Relaxed structures from a DFT study of interstitial F at the coincidence interface of Al3Sc(111) with Ta-terminated WC-type TaN(0001)

They can include metastable forms and reference structures, such as a clean host or a free molecule. Learned potentials proposed many of the starting structures, and made any amorphous part.

A periodic cell (Al54FN36Sc18Ta48), relaxed in r2SCAN with the first 36 atoms held:
157
Lattice="8.6688 5.0049 0 -8.6688 5.0049 0 -2.8896 1.6683 25.4146" pbc="T T T"
N -4.333 2.505 21.137
N -1.443 2.498 21.141
N -8.674 5.012 21.141
N -5.771 5.012 21.141
N -2.895 5.012 21.141
N 0.008 5.012 21.141
N 2.885 5.012 21.141
N -7.223 7.51 21.137
N -4.333 7.503 21.141
N -1.443 7.51 21.137
N 1.446 7.503 21.141
N -2.881 10.017 21.141
Ta -5.78 3.341 22.597
Ta -2.886 3.341 22.597
Ta -0.001 3.341 22.597
Ta -10.112 5.842 22.645
Ta -7.223 5.839 22.597
Ta -4.333 5.842 22.645
Ta -1.443 5.839 22.597
Ta 1.446 5.842 22.645
Ta 4.336 5.839 22.597
Ta -5.775 8.346 22.597
Ta -2.89 8.346 22.597
Ta 0.004 8.346 22.597
Al -1.443 2.571 24.921
Al -8.611 4.975 24.921
Al -5.834 4.975 24.921
Al -2.831 4.975 24.921
Al -0.055 4.975 24.921
Al 2.948 4.975 24.921
Al -4.333 7.576 24.921
Al 1.446 7.576 24.921
Al -2.945 9.98 24.921
Sc -4.333 2.505 25.113
Sc -7.223 7.51 25.113
Sc -1.443 7.51 25.113
Sc -7.212 4.17 1.934
Sc -1.435 4.172 1.94
Sc 4.344 4.169 1.942
Al -2.899 1.681 1.969
Al 0.033 1.682 1.966
Al -4.325 4.147 1.969
Al 1.454 4.148 1.974
Al -5.79 6.686 1.971
Al -2.858 6.685 1.966
Al -0.009 6.684 1.971
Al 2.922 6.683 1.966
Al -1.434 9.149 1.967
Sc -4.316 2.498 4.305
Al -1.429 2.513 4.322
Sc 1.459 2.5 4.315
Al -8.647 5.002 4.31
Al -5.776 4.992 4.332
Al -2.87 5.002 4.327
Al 0.008 4.997 4.337
Al 2.909 4.999 4.331
Al 5.784 4.996 4.326
Al -4.326 7.505 4.322
Sc -1.433 7.502 4.304
Al 1.469 7.497 4.312
Sc -1.428 0.842 6.649
Al 0.103 8.338 6.586
Al -5.741 3.326 6.683
Al 0.018 3.331 6.692
Al 2.912 3.334 6.687
Al -2.859 3.355 6.665
Al -7.205 5.844 6.691
Sc -4.327 5.835 6.673
Al -1.426 5.838 6.687
Sc 1.472 5.828 6.693
Al 4.352 5.837 6.677
Al -2.88 8.331 6.679
Al -1.256 9.064 8.737
Al -2.912 1.768 8.966
Al -4.307 4.201 9.042
Al 1.465 4.166 9.042
Al -2.896 6.61 9.023
Al -5.762 6.676 9.046
Al -0.04 1.613 9.074
Sc -7.164 4.161 9.074
Sc -1.41 4.163 9.082
Sc 4.334 4.167 9.065
Al 2.883 6.648 9.055
Al 0.035 6.656 9.055
F -2.232 9.355 10.256
Sc -4.334 2.513 11.337
Sc 1.44 2.51 11.345
Sc -1.425 7.504 11.346
Al -1.444 2.501 11.565
Al -8.508 5.006 11.642
Al -5.772 5.011 11.578
Al -2.833 4.981 11.591
Al -0.03 4.988 11.575
Al 2.924 4.988 11.58
Al -4.342 7.523 11.604
Al 1.458 7.542 11.571
Al 5.642 5.048 11.766
Ta -10.104 5.848 13.839
Ta -4.335 5.838 13.844
Ta 1.438 5.846 13.827
Ta -5.788 3.346 13.915
Ta -2.89 3.337 13.919
Ta -0.001 3.341 13.914
Ta -1.449 5.844 13.914
Ta -7.212 5.85 13.933
Ta -5.782 8.349 13.926
Ta -2.894 8.34 13.917
Ta -0.005 8.35 13.915
Ta 4.311 5.857 13.953
N -4.338 2.513 15.388
N -1.445 2.504 15.367
N -8.67 5.014 15.367
N -5.773 5.01 15.372
N -2.894 5.009 15.364
N 0.001 5.013 15.361
N 2.876 5.011 15.374
N -7.226 7.516 15.385
N -4.339 7.507 15.368
N -1.448 7.514 15.379
N 1.44 7.51 15.362
N -2.89 10.019 15.366
Ta -5.78 3.342 16.806
Ta -2.89 3.342 16.806
Ta -0.001 3.342 16.805
Ta -10.115 5.844 16.797
Ta -7.225 5.844 16.809
Ta -4.335 5.844 16.799
Ta -1.446 5.845 16.803
Ta 1.441 5.845 16.797
Ta 4.333 5.844 16.812
Ta -5.781 8.346 16.808
Ta -2.891 8.346 16.805
Ta -0.002 8.347 16.803
N -4.335 2.508 18.258
N -1.445 2.504 18.255
N -8.672 5.011 18.255
N -5.776 5.011 18.256
N -2.892 5.011 18.255
N 0.002 5.011 18.254
N 2.885 5.011 18.257
N -7.225 7.512 18.258
N -4.334 7.509 18.256
N -1.445 7.512 18.256
N 1.444 7.509 18.254
N -2.887 10.015 18.256
Ta -5.779 3.34 19.705
Ta -2.889 3.341 19.705
Ta 0 3.341 19.704
Ta -10.113 5.843 19.709
Ta -7.223 5.843 19.705
Ta -4.334 5.843 19.709
Ta -1.444 5.843 19.703
Ta 1.445 5.843 19.709
Ta 4.335 5.843 19.705
Ta -5.779 8.345 19.705
Ta -2.889 8.345 19.704
Ta 0 8.345 19.704

A periodic cell (Al54FN36Sc18Ta48), relaxed in r2SCAN with the first 36 atoms held:
157
Lattice="8.6688 5.0049 0 -8.6688 5.0049 0 -2.8896 1.6683 25.4146" pbc="T T T"
N -4.333 2.505 21.137
N -1.443 2.498 21.141
N -8.674 5.012 21.141
N -5.771 5.012 21.141
N -2.895 5.012 21.141
N 0.008 5.012 21.141
N 2.885 5.012 21.141
N -7.223 7.51 21.137
N -4.333 7.503 21.141
N -1.443 7.51 21.137
N 1.446 7.503 21.141
N -2.881 10.017 21.141
Ta -5.78 3.341 22.597
Ta -2.886 3.341 22.597
Ta -0.001 3.341 22.597
Ta -10.112 5.842 22.645
Ta -7.223 5.839 22.597
Ta -4.333 5.842 22.645
Ta -1.443 5.839 22.597
Ta 1.446 5.842 22.645
Ta 4.336 5.839 22.597
Ta -5.775 8.346 22.597
Ta -2.89 8.346 22.597
Ta 0.004 8.346 22.597
Al -1.443 2.571 24.921
Al -8.611 4.975 24.921
Al -5.834 4.975 24.921
Al -2.831 4.975 24.921
Al -0.055 4.975 24.921
Al 2.948 4.975 24.921
Al -4.333 7.576 24.921
Al 1.446 7.576 24.921
Al -2.945 9.98 24.921
Sc -4.333 2.505 25.113
Sc -7.223 7.51 25.113
Sc -1.443 7.51 25.113
Sc -1.443 4.169 1.939
Sc 4.334 4.168 1.936
Sc 1.448 9.173 1.936
Al -2.908 1.68 1.968
Al 0.021 1.679 1.968
Al -4.333 4.146 1.972
Al 1.446 4.145 1.971
Al -5.799 6.683 1.969
Al -2.869 6.682 1.97
Al -0.018 6.682 1.97
Al 2.912 6.682 1.969
Al -1.444 9.147 1.966
Al -1.443 2.507 4.325
Sc 1.444 2.497 4.309
Al -5.783 4.994 4.331
Al -2.88 4.995 4.334
Al -0.006 4.996 4.334
Al 2.898 4.994 4.33
Al 5.774 4.996 4.319
Al -4.338 7.497 4.317
Sc -1.443 7.497 4.298
Al 1.452 7.496 4.316
Sc 4.338 7.501 4.308
Al 0.009 10.001 4.318
Al -2.934 8.334 6.625
Al 0.048 8.334 6.626
Al -2.879 3.331 6.685
Al -0.006 3.331 6.684
Al 2.88 3.325 6.68
Al -7.216 5.84 6.676
Sc -4.334 5.828 6.687
Al -1.443 5.841 6.692
Sc 1.449 5.827 6.687
Al 4.331 5.839 6.677
Sc 7.227 5.833 6.662
Al 2.904 8.329 6.679
Al -1.443 9.045 8.772
Al -0.003 1.647 9.029
Sc -7.163 4.163 9.041
Al -4.321 4.166 9.043
Al 1.437 4.166 9.043
Sc 4.279 4.164 9.042
Al 5.79 6.649 9.033
Al -5.758 6.658 9.048
Al -2.905 6.662 9.044
Al 0.022 6.662 9.046
Al 2.875 6.659 9.048
Sc -1.442 4.161 9.084
F -1.438 9.457 10.607
Sc 1.438 2.486 11.339
Sc 4.348 7.491 11.339
Sc -1.442 7.428 11.375
Al -1.442 2.515 11.587
Al -5.773 4.994 11.571
Al -2.848 4.954 11.589
Al -0.036 4.954 11.588
Al 2.887 4.995 11.571
Al -4.335 7.559 11.571
Al 1.451 7.558 11.57
Al -8.51 4.989 11.671
Al 5.626 4.989 11.668
Ta -4.324 5.849 13.831
Ta 1.438 5.849 13.831
Ta -10.112 5.857 13.845
Ta -5.779 3.345 13.916
Ta -2.89 3.34 13.925
Ta 0.005 3.34 13.926
Ta -7.206 5.849 13.936
Ta -1.443 5.837 13.921
Ta 4.32 5.849 13.936
Ta -5.775 8.349 13.916
Ta -2.883 8.346 13.92
Ta -0.002 8.345 13.92
N -4.335 2.511 15.385
N -1.443 2.51 15.371
N -8.666 5.014 15.367
N -5.767 5.013 15.368
N -2.892 5.012 15.367
N 0.007 5.012 15.367
N 2.881 5.012 15.368
N -7.22 7.516 15.386
N -4.333 7.509 15.365
N -1.443 7.515 15.382
N 1.448 7.509 15.365
N -2.888 10.019 15.368
Ta -5.777 3.342 16.806
Ta -2.889 3.342 16.808
Ta 0.003 3.342 16.808
Ta -10.112 5.844 16.797
Ta -7.221 5.845 16.808
Ta -4.332 5.845 16.797
Ta -1.443 5.846 16.805
Ta 1.446 5.845 16.797
Ta 4.336 5.845 16.808
Ta -5.778 8.347 16.806
Ta -2.888 8.347 16.805
Ta 0.002 8.347 16.805
N -4.333 2.508 18.258
N -1.443 2.504 18.256
N -8.67 5.011 18.255
N -5.774 5.011 18.256
N -2.89 5.012 18.255
N 0.004 5.012 18.256
N 2.888 5.011 18.256
N -7.222 7.513 18.258
N -4.332 7.509 18.255
N -1.443 7.512 18.257
N 1.447 7.509 18.255
N -2.885 10.016 18.256
Ta -5.778 3.341 19.705
Ta -2.888 3.341 19.705
Ta 0.002 3.341 19.705
Ta -10.112 5.843 19.709
Ta -7.222 5.843 19.705
Ta -4.333 5.843 19.709
Ta -1.443 5.843 19.704
Ta 1.446 5.843 19.709
Ta 4.336 5.843 19.705
Ta -5.777 8.346 19.705
Ta -2.888 8.345 19.704
Ta 0.002 8.346 19.704

A periodic cell (Al54FN36Sc18Ta48), relaxed in r2SCAN with the first 36 atoms held:
157
Lattice="8.6688 5.0049 0 -8.6688 5.0049 0 -2.8896 1.6683 25.4146" pbc="T T T"
N -4.333 2.505 21.137
N -1.443 2.498 21.141
N -8.674 5.012 21.141
N -5.771 5.012 21.141
N -2.895 5.012 21.141
N 0.008 5.012 21.141
N 2.885 5.012 21.141
N -7.223 7.51 21.137
N -4.333 7.503 21.141
N -1.443 7.51 21.137
N 1.446 7.503 21.141
N -2.881 10.017 21.141
Ta -5.78 3.341 22.597
Ta -2.886 3.341 22.597
Ta -0.001 3.341 22.597
Ta -10.112 5.842 22.645
Ta -7.223 5.839 22.597
Ta -4.333 5.842 22.645
Ta -1.443 5.839 22.597
Ta 1.446 5.842 22.645
Ta 4.336 5.839 22.597
Ta -5.775 8.346 22.597
Ta -2.89 8.346 22.597
Ta 0.004 8.346 22.597
Al -1.443 2.571 24.921
Al -8.611 4.975 24.921
Al -5.834 4.975 24.921
Al -2.831 4.975 24.921
Al -0.055 4.975 24.921
Al 2.948 4.975 24.921
Al -4.333 7.576 24.921
Al 1.446 7.576 24.921
Al -2.945 9.98 24.921
Sc -4.333 2.505 25.113
Sc -7.223 7.51 25.113
Sc -1.443 7.51 25.113
Sc -7.224 4.174 1.946
Sc -1.444 4.174 1.946
Sc 4.334 4.173 1.946
Al -2.91 1.684 1.975
Al 0.02 1.683 1.975
Al -4.334 4.149 1.977
Al 1.445 4.15 1.975
Al -5.798 6.688 1.976
Al -2.87 6.688 1.977
Al -0.02 6.69 1.975
Al 2.91 6.689 1.976
Al -1.445 9.154 1.977
Sc -4.334 2.505 4.32
Al -1.446 2.511 4.337
Sc 1.445 2.506 4.318
Al -8.663 5.006 4.339
Al -5.785 5.006 4.338
Al -2.884 5.007 4.335
Al -0.004 5.007 4.338
Al 2.897 5.006 4.34
Al 5.773 5.005 4.338
Al -4.334 7.518 4.338
Sc -1.444 7.511 4.32
Al 1.445 7.52 4.338
Sc -1.451 0.839 6.691
Al -5.784 3.343 6.693
Al -2.89 3.341 6.693
Al -0.007 3.345 6.688
Al 2.89 3.341 6.689
Al -7.224 5.845 6.689
Sc -4.328 5.841 6.688
Al -1.444 5.846 6.692
Sc 1.443 5.85 6.69
Al 4.329 5.838 6.691
Al -2.894 8.349 6.692
Al 0.004 8.355 6.69
Al -0.014 1.663 9.034
Al -4.339 4.187 9.046
Al 1.447 4.196 9.035
Al -5.737 6.654 9.008
Al -2.9 6.678 9.046
Al 2.862 6.667 9.045
Al -1.448 9.212 9.046
Al -2.883 1.669 9.05
Sc -7.223 4.184 9.086
Sc -1.472 4.192 9.051
Sc 4.329 4.173 9.086
Al 0.008 6.676 9.05
Sc 1.579 2.431 11.305
Sc 4.286 7.507 11.33
Sc -1.464 7.556 11.329
Al -1.664 2.277 11.547
Al 0.092 5.314 11.545
Al 5.682 4.937 11.596
Al -8.648 5.012 11.575
Al -5.783 4.973 11.573
Al -2.882 5.004 11.582
Al 2.898 4.99 11.575
Al -4.304 7.533 11.572
Al 1.459 7.633 11.594
F -0.194 3.453 11.673
Ta -4.337 5.845 13.831
Ta 1.466 5.856 13.85
Ta -5.773 3.349 13.919
Ta -2.882 3.334 13.907
Ta -0.008 3.346 13.928
Ta -7.228 5.841 13.908
Ta -1.434 5.841 13.907
Ta 4.336 5.846 13.914
Ta -2.892 8.338 13.919
Ta -0.001 8.345 13.913
Ta -5.777 8.352 13.907
Ta -1.445 10.824 13.851
N -4.327 2.507 15.377
N -1.43 2.504 15.365
N -8.671 5.006 15.365
N -5.775 5.014 15.363
N -2.892 5.011 15.355
N 0.01 4.998 15.365
N 2.891 5.012 15.365
N -7.233 7.517 15.37
N -4.336 7.505 15.363
N -1.441 7.505 15.377
N 1.448 7.511 15.367
N -2.887 10.012 15.368
Ta -5.776 3.341 16.803
Ta -2.886 3.342 16.802
Ta 0.002 3.34 16.813
Ta -10.111 5.842 16.798
Ta -7.223 5.844 16.801
Ta -4.333 5.843 16.793
Ta -1.444 5.84 16.802
Ta 1.447 5.842 16.798
Ta 4.338 5.844 16.804
Ta -5.779 8.345 16.801
Ta -2.888 8.343 16.803
Ta 0.001 8.343 16.803
N -4.332 2.506 18.254
N -1.444 2.503 18.255
N -8.669 5.009 18.252
N -5.775 5.01 18.252
N -2.89 5.01 18.251
N 0.005 5.011 18.255
N 2.89 5.009 18.253
N -7.221 7.51 18.255
N -4.333 7.508 18.252
N -1.443 7.51 18.254
N 1.447 7.508 18.253
N -2.885 10.014 18.253
Ta -5.777 3.34 19.703
Ta -2.888 3.34 19.703
Ta 0.002 3.34 19.705
Ta -10.112 5.842 19.709
Ta -7.222 5.842 19.703
Ta -4.333 5.842 19.707
Ta -1.443 5.842 19.703
Ta 1.447 5.843 19.709
Ta 4.336 5.842 19.703
Ta -5.777 8.345 19.703
Ta -2.888 8.344 19.703
Ta 0.002 8.345 19.703

A periodic cell (Al54FN36Sc18Ta48), relaxed in r2SCAN with the first 36 atoms held:
157
Lattice="8.6688 5.0049 0 -8.6688 5.0049 0 -2.8896 1.6683 25.4146" pbc="T T T"
N -4.333 2.505 21.137
N -1.443 2.498 21.141
N -8.674 5.012 21.141
N -5.771 5.012 21.141
N -2.895 5.012 21.141
N 0.008 5.012 21.141
N 2.885 5.012 21.141
N -7.223 7.51 21.137
N -4.333 7.503 21.141
N -1.443 7.51 21.137
N 1.446 7.503 21.141
N -2.881 10.017 21.141
Ta -5.78 3.341 22.597
Ta -2.886 3.341 22.597
Ta -0.001 3.341 22.597
Ta -10.112 5.842 22.645
Ta -7.223 5.839 22.597
Ta -4.333 5.842 22.645
Ta -1.443 5.839 22.597
Ta 1.446 5.842 22.645
Ta 4.336 5.839 22.597
Ta -5.775 8.346 22.597
Ta -2.89 8.346 22.597
Ta 0.004 8.346 22.597
Al -1.443 2.571 24.921
Al -8.611 4.975 24.921
Al -5.834 4.975 24.921
Al -2.831 4.975 24.921
Al -0.055 4.975 24.921
Al 2.948 4.975 24.921
Al -4.333 7.576 24.921
Al 1.446 7.576 24.921
Al -2.945 9.98 24.921
Sc -4.333 2.505 25.113
Sc -7.223 7.51 25.113
Sc -1.443 7.51 25.113
Sc -7.223 4.173 1.945
Sc -1.443 4.173 1.945
Sc 4.336 4.174 1.944
Al -2.909 1.683 1.973
Al 0.022 1.683 1.974
Al -4.333 4.148 1.973
Al 1.446 4.148 1.974
Al -5.798 6.689 1.972
Al -2.867 6.688 1.972
Al -0.019 6.688 1.973
Al 2.912 6.688 1.974
Al -1.444 9.153 1.974
Sc -4.333 2.504 4.315
Al -1.443 2.511 4.336
Sc 1.446 2.505 4.314
Al -8.661 5.005 4.337
Al -5.785 5.003 4.334
Al -2.879 5.003 4.334
Al -0.003 5.005 4.337
Al 2.898 5.005 4.337
Al 5.776 5.005 4.337
Al -4.333 7.519 4.333
Sc -1.442 7.51 4.314
Al 1.447 7.516 4.335
Sc -1.442 0.838 6.69
Al -5.779 3.339 6.685
Al -2.885 3.34 6.685
Al 0 3.341 6.688
Al 2.893 3.341 6.684
Al -7.222 5.841 6.685
Sc -4.332 5.843 6.673
Al -1.441 5.842 6.684
Sc 1.448 5.843 6.69
Al 4.337 5.84 6.687
Al -2.889 8.346 6.684
Al 0.005 8.346 6.689
Al -2.872 1.661 9.043
Al -0.013 1.665 9.041
Al -4.331 4.172 9.006
Al 1.445 4.194 9.044
Al -5.781 6.678 9.005
Al -2.881 6.679 9.004
Al 0.019 6.67 9.042
Al 2.878 6.667 9.042
Al -1.439 9.199 9.042
Sc -7.221 4.175 9.079
Sc -1.441 4.175 9.079
Sc 4.337 4.176 9.079
Sc 1.434 2.514 11.333
Sc -1.429 7.519 11.333
Sc 4.337 7.495 11.332
Al -1.419 2.489 11.556
Al -6.029 4.863 11.627
Al -2.634 4.862 11.627
Al 0.029 4.998 11.557
Al 2.888 5.037 11.557
Al 5.785 5.037 11.557
F -4.33 5.844 11.552
Al 1.425 7.494 11.556
Al -4.333 7.804 11.626
Al -0.024 10.003 11.558
Ta -10.112 5.843 13.834
Ta 1.447 5.842 13.834
Ta -5.769 3.332 13.916
Ta -2.896 3.332 13.916
Ta -0.01 3.347 13.903
Ta -4.332 5.843 13.899
Ta 4.336 5.829 13.903
Ta -7.225 5.854 13.917
Ta -1.439 5.854 13.917
Ta -5.788 8.343 13.916
Ta -2.877 8.343 13.917
Ta 0.014 8.352 13.903
N -4.333 2.501 15.376
N -1.44 2.502 15.363
N -8.672 5.008 15.363
N -5.765 5.016 15.365
N -2.9 5.015 15.365
N 0.007 5.009 15.363
N 2.889 5.013 15.363
N -7.226 7.513 15.376
N -4.332 7.497 15.365
N -1.439 7.513 15.376
N 1.444 7.507 15.363
N -2.885 10.018 15.363
Ta -5.777 3.339 16.804
Ta -2.888 3.339 16.804
Ta 0.002 3.34 16.802
Ta -10.112 5.843 16.795
Ta -7.223 5.843 16.804
Ta -4.333 5.843 16.808
Ta -1.442 5.843 16.804
Ta 1.447 5.843 16.795
Ta 4.336 5.842 16.802
Ta -5.778 8.345 16.804
Ta -2.887 8.345 16.804
Ta 0.002 8.345 16.802
N -4.333 2.505 18.253
N -1.443 2.503 18.252
N -8.67 5.01 18.252
N -5.777 5.008 18.255
N -2.888 5.009 18.255
N 0.005 5.01 18.252
N 2.889 5.01 18.252
N -7.223 7.511 18.253
N -4.333 7.51 18.255
N -1.442 7.511 18.253
N 1.447 7.508 18.252
N -2.885 10.015 18.252
Ta -5.778 3.339 19.704
Ta -2.888 3.339 19.704
Ta 0.001 3.34 19.703
Ta -10.112 5.842 19.708
Ta -7.223 5.842 19.704
Ta -4.333 5.842 19.711
Ta -1.443 5.842 19.704
Ta 1.447 5.842 19.708
Ta 4.336 5.842 19.703
Ta -5.778 8.345 19.704
Ta -2.888 8.345 19.704
Ta 0.002 8.345 19.703

A periodic cell (Al54FN36Sc18Ta48), relaxed in r2SCAN with the first 36 atoms held:
157
Lattice="8.6688 5.0049 0 -8.6688 5.0049 0 -2.8896 1.6683 25.4146" pbc="T T T"
N -4.333 2.505 21.137
N -1.443 2.498 21.141
N -8.674 5.012 21.141
N -5.771 5.012 21.141
N -2.895 5.012 21.141
N 0.008 5.012 21.141
N 2.885 5.012 21.141
N -7.223 7.51 21.137
N -4.333 7.503 21.141
N -1.443 7.51 21.137
N 1.446 7.503 21.141
N -2.881 10.017 21.141
Ta -5.78 3.341 22.597
Ta -2.886 3.341 22.597
Ta -0.001 3.341 22.597
Ta -10.112 5.842 22.645
Ta -7.223 5.839 22.597
Ta -4.333 5.842 22.645
Ta -1.443 5.839 22.597
Ta 1.446 5.842 22.645
Ta 4.336 5.839 22.597
Ta -5.775 8.346 22.597
Ta -2.89 8.346 22.597
Ta 0.004 8.346 22.597
Al -1.443 2.571 24.921
Al -8.611 4.975 24.921
Al -5.834 4.975 24.921
Al -2.831 4.975 24.921
Al -0.055 4.975 24.921
Al 2.948 4.975 24.921
Al -4.333 7.576 24.921
Al 1.446 7.576 24.921
Al -2.945 9.98 24.921
Sc -4.333 2.505 25.113
Sc -7.223 7.51 25.113
Sc -1.443 7.51 25.113
Sc -7.222 4.174 1.946
Sc -1.443 4.174 1.946
Sc 4.337 4.174 1.946
Al -2.907 1.683 1.975
Al 0.023 1.683 1.976
Al -4.332 4.15 1.976
Al 1.447 4.149 1.977
Al -5.796 6.689 1.976
Al -2.867 6.689 1.976
Al -0.017 6.688 1.976
Al 2.911 6.687 1.976
Al -1.442 9.154 1.977
Sc -4.331 2.506 4.318
Al -1.44 2.511 4.338
Sc 1.448 2.506 4.32
Al -8.658 5.005 4.339
Al -5.781 5.006 4.34
Al -2.881 5.008 4.338
Al -0.001 5.006 4.335
Al 2.901 5.005 4.339
Al 5.778 5.006 4.34
Al -4.33 7.519 4.338
Sc -1.442 7.51 4.32
Al 1.448 7.518 4.338
Sc -1.434 0.839 6.691
Al -5.775 3.341 6.689
Al -2.878 3.345 6.689
Al 0.005 3.34 6.693
Al 2.899 3.343 6.693
Al -7.213 5.837 6.691
Sc -4.327 5.85 6.691
Al -1.44 5.845 6.693
Sc 1.443 5.84 6.688
Al 4.339 5.844 6.689
Al 0.009 8.349 6.693
Al -2.889 8.355 6.69
Al -2.87 1.663 9.035
Al -0.001 1.669 9.05
Al -4.331 4.195 9.036
Al 1.455 4.187 9.047
Al -5.747 6.667 9.047
Al 0.016 6.677 9.046
Al 2.852 6.654 9.009
Al -1.436 9.212 9.047
Sc -7.213 4.172 9.086
Sc -1.412 4.192 9.052
Sc 4.339 4.183 9.086
Al -2.891 6.675 9.05
Sc 1.498 2.502 11.33
Sc 4.206 7.435 11.305
Sc -1.42 7.557 11.33
Al -1.222 2.277 11.545
Al -2.977 5.315 11.546
Al -5.783 4.99 11.574
Al -0.004 5.005 11.582
Al 2.897 4.973 11.573
Al 5.762 5.012 11.574
Al 1.42 7.533 11.571
Al -4.345 7.633 11.594
Al 0.101 9.942 11.596
F -2.692 3.454 11.674
Ta 1.451 5.845 13.831
Ta -1.441 10.824 13.85
Ta -5.777 3.347 13.908
Ta -2.878 3.346 13.928
Ta -0.004 3.334 13.908
Ta -7.222 5.846 13.914
Ta -1.451 5.842 13.907
Ta 4.342 5.841 13.907
Ta -4.352 5.856 13.85
Ta -2.885 8.345 13.914
Ta 0.007 8.338 13.919
Ta -5.781 8.354 13.919
N -4.322 2.512 15.37
N -1.456 2.504 15.365
N -8.668 5.007 15.367
N -5.777 5.012 15.365
N -2.896 4.998 15.365
N 0.006 5.011 15.355
N 2.888 5.014 15.363
N -7.228 7.512 15.377
N -4.334 7.511 15.368
N -1.445 7.505 15.377
N 1.45 7.506 15.363
N -2.885 10.011 15.365
Ta -5.776 3.34 16.801
Ta -2.888 3.34 16.813
Ta 0 3.342 16.802
Ta -10.112 5.842 16.798
Ta -7.224 5.844 16.804
Ta -4.333 5.843 16.798
Ta -1.442 5.84 16.802
Ta 1.447 5.843 16.793
Ta 4.337 5.844 16.801
Ta -5.779 8.346 16.803
Ta -2.887 8.343 16.803
Ta 0.001 8.343 16.803
N -4.334 2.505 18.255
N -1.442 2.503 18.255
N -8.669 5.009 18.253
N -5.776 5.009 18.253
N -2.89 5.011 18.255
N 0.004 5.01 18.251
N 2.889 5.01 18.252
N -7.223 7.511 18.254
N -4.333 7.508 18.253
N -1.443 7.51 18.254
N 1.447 7.508 18.252
N -2.886 10.014 18.253
Ta -5.778 3.34 19.703
Ta -2.888 3.34 19.705
Ta 0.002 3.34 19.703
Ta -10.112 5.842 19.709
Ta -7.222 5.842 19.703
Ta -4.333 5.843 19.709
Ta -1.443 5.842 19.703
Ta 1.446 5.842 19.707
Ta 4.336 5.842 19.703
Ta -5.778 8.345 19.703
Ta -2.888 8.345 19.703
Ta 0.002 8.345 19.703
